Relaxed structures from a DFT study of the Σ11 (113)[1-10] symmetric tilt grain boundary in fcc Ir

They can include metastable forms and reference structures, such as a clean host or a free molecule. Learned potentials proposed many of the starting structures, and made any amorphous part.

One form of the boundary (Ir22), relaxed in r2SCAN:
{"group": "Cmcm", "cell": {"a": 2.719, "b": 9.017, "c": 25.764}, "sites": [["Ir", "4c", 0, 0.0024, 0.75], ["Ir", "8f", 0, 0.0905, 0.0677], ["Ir", "8f", 0, 0.1811, 0.612], ["Ir", "8f", 0, 0.2725, 0.1999], ["Ir", "8f", 0, 0.3635, 0.0224], ["Ir", "8f", 0, 0.4539, 0.6591]]}

The boundary's supercell (Ir154), relaxed in r2SCAN:
154
Lattice="9.5158 -4.5086 0 0 9.0173 0 0 0 25.7641" pbc="T T T"
Ir 3.398 -1.026 0.023
Ir 6.117 -1.026 0.023
Ir 8.836 -1.026 0.022
Ir 2.039 3.483 0.023
Ir 4.757 3.483 0.023
Ir 7.476 3.483 0.022
Ir 0.68 7.992 0.022
Ir 7.476 -3.07 1.19
Ir 0.679 1.439 1.189
Ir 3.398 1.438 1.189
Ir 6.117 1.438 1.19
Ir 8.836 1.438 1.189
Ir 2.039 5.947 1.189
Ir 4.757 5.947 1.19
Ir 2.038 -0.619 2.33
Ir 4.757 -0.619 2.331
Ir 7.476 -0.62 2.33
Ir 0.679 3.889 2.33
Ir 3.398 3.889 2.33
Ir 6.117 3.889 2.33
Ir 8.836 3.889 2.33
Ir 6.117 -2.671 3.543
Ir 8.836 -2.671 3.542
Ir 2.039 1.837 3.543
Ir 4.757 1.838 3.543
Ir 7.476 1.838 3.543
Ir 0.679 6.346 3.543
Ir 3.398 6.346 3.543
Ir 0.679 -0.204 4.596
Ir 3.398 -0.205 4.596
Ir 6.117 -0.204 4.596
Ir 8.836 -0.204 4.595
Ir 2.038 4.304 4.596
Ir 4.757 4.304 4.595
Ir 7.477 4.305 4.596
Ir 4.757 -2.232 5.886
Ir 7.477 -2.232 5.886
Ir 0.679 2.276 5.887
Ir 3.398 2.276 5.886
Ir 6.117 2.276 5.885
Ir 8.836 2.276 5.886
Ir 2.039 6.785 5.887
Ir 0.68 -0.204 7.177
Ir 3.398 -0.204 7.177
Ir 6.117 -0.205 7.177
Ir 8.836 -0.205 7.177
Ir 2.039 4.305 7.176
Ir 4.758 4.304 7.176
Ir 7.477 4.304 7.177
Ir 6.117 -2.672 8.229
Ir 8.836 -2.671 8.229
Ir 2.039 1.837 8.23
Ir 4.758 1.837 8.229
Ir 7.477 1.837 8.229
Ir 0.68 6.346 8.229
Ir 3.399 6.345 8.23
Ir 2.039 -0.62 9.442
Ir 4.758 -0.62 9.442
Ir 7.477 -0.62 9.442
Ir 0.68 3.889 9.442
Ir 3.399 3.888 9.442
Ir 6.117 3.889 9.442
Ir 8.836 3.889 9.442
Ir 7.477 -3.071 10.583
Ir 0.68 1.438 10.583
Ir 3.399 1.438 10.583
Ir 6.118 1.438 10.583
Ir 8.836 1.438 10.583
Ir 2.039 5.947 10.582
Ir 4.758 5.946 10.583
Ir 3.399 -1.027 11.75
Ir 6.117 -1.026 11.749
Ir 8.836 -1.026 11.749
Ir 2.039 3.482 11.75
Ir 4.758 3.482 11.75
Ir 7.477 3.482 11.749
Ir 0.68 7.991 11.75
Ir 8.836 -3.483 12.904
Ir 2.04 1.026 12.904
Ir 4.758 1.025 12.905
Ir 7.477 1.026 12.905
Ir 0.68 5.534 12.904
Ir 3.399 5.534 12.905
Ir 6.118 5.534 12.905
Ir 4.759 -1.439 14.072
Ir 7.477 -1.439 14.071
Ir 0.68 3.07 14.071
Ir 3.399 3.07 14.072
Ir 6.118 3.07 14.071
Ir 8.836 3.07 14.071
Ir 2.04 7.579 14.072
Ir 0.68 0.619 15.212
Ir 3.399 0.619 15.212
Ir 6.118 0.619 15.212
Ir 8.837 0.619 15.212
Ir 2.039 5.128 15.212
Ir 4.758 5.128 15.213
Ir 7.478 5.128 15.212
Ir 6.118 -1.838 16.425
Ir 8.837 -1.838 16.425
Ir 2.039 2.671 16.425
Ir 4.758 2.671 16.425
Ir 7.477 2.671 16.425
Ir 0.68 7.18 16.424
Ir 3.399 7.18 16.425
Ir 2.039 0.204 17.478
Ir 4.758 0.204 17.477
Ir 7.478 0.204 17.478
Ir 0.68 4.712 17.477
Ir 3.399 4.712 17.478
Ir 6.118 4.713 17.478
Ir 8.837 4.712 17.478
Ir 7.477 -2.277 18.769
Ir 0.68 2.233 18.768
Ir 3.399 2.232 18.767
Ir 6.118 2.232 18.768
Ir 8.837 2.233 18.769
Ir 2.039 6.741 18.768
Ir 4.758 6.741 18.768
Ir 2.039 0.205 20.059
Ir 4.758 0.205 20.058
Ir 7.477 0.204 20.058
Ir 0.68 4.714 20.059
Ir 3.399 4.714 20.059
Ir 6.118 4.713 20.059
Ir 8.836 4.713 20.059
Ir 6.117 -1.837 21.112
Ir 8.836 -1.837 21.111
Ir 2.039 2.671 21.111
Ir 4.758 2.672 21.111
Ir 7.477 2.671 21.112
Ir 0.68 7.18 21.111
Ir 3.399 7.18 21.111
Ir 0.679 0.62 22.324
Ir 3.399 0.62 22.324
Ir 6.117 0.62 22.324
Ir 8.836 0.62 22.324
Ir 2.039 5.128 22.324
Ir 4.758 5.129 22.324
Ir 7.477 5.128 22.324
Ir 4.758 -1.438 23.465
Ir 7.476 -1.438 23.465
Ir 0.679 3.071 23.465
Ir 3.398 3.071 23.465
Ir 6.117 3.071 23.465
Ir 8.836 3.071 23.465
Ir 2.039 7.579 23.465
Ir 8.836 -3.482 24.632
Ir 2.039 1.026 24.632
Ir 4.757 1.027 24.632
Ir 7.476 1.026 24.632
Ir 0.679 5.535 24.631
Ir 3.398 5.535 24.631
Ir 6.117 5.535 24.632

The cleaved cell (Ir22), relaxed in r2SCAN:
22
Lattice="2.7188 0 0 1.3594 4.5086 0 0 0 38.7641" pbc="T T F"
Ir 3.396 2.309 7.333
Ir 2.036 4.326 8.237
Ir 2.036 1.809 9.503
Ir 3.396 3.892 10.632
Ir 0.677 1.431 11.782
Ir 2.036 3.481 12.935
Ir 2.036 1.026 14.114
Ir 3.396 3.073 15.259
Ir 0.677 0.618 16.415
Ir 2.036 2.668 17.622
Ir 2.036 0.199 18.672
Ir 0.677 2.231 19.965
Ir 2.036 0.206 21.249
Ir 2.036 2.674 22.301
Ir 0.677 0.626 23.519
Ir 3.396 3.075 24.645
Ir 2.036 1.029 25.833
Ir 2.036 3.488 26.979
Ir 0.677 1.441 28.141
Ir 3.396 3.867 29.257
Ir 2.036 1.877 30.536
Ir 2.036 4.365 31.431

The cleaved cell (Ir22), relaxed in r2SCAN:
22
Lattice="2.7188 0 0 1.3594 4.5086 0 0 0 38.7641" pbc="T T F"
Ir 2.036 1.673 7.343
Ir 2.036 4.138 7.956
Ir 3.396 2.297 9.5
Ir 2.036 4.318 10.621
Ir 2.036 1.843 11.76
Ir 3.396 3.915 12.927
Ir 0.677 1.452 14.098
Ir 2.036 3.503 15.241
Ir 2.036 1.043 16.411
Ir 3.396 3.088 17.572
Ir 0.677 0.636 18.713
Ir 2.036 2.69 19.927
Ir 2.036 0.219 20.979
Ir 3.396 2.247 22.265
Ir 2.036 0.233 23.569
Ir 2.036 2.697 24.599
Ir 0.677 0.639 25.836
Ir 3.396 3.092 26.969
Ir 2.036 1.05 28.134
Ir 2.036 3.479 29.248
Ir 0.677 1.485 30.53
Ir 3.396 3.973 31.421
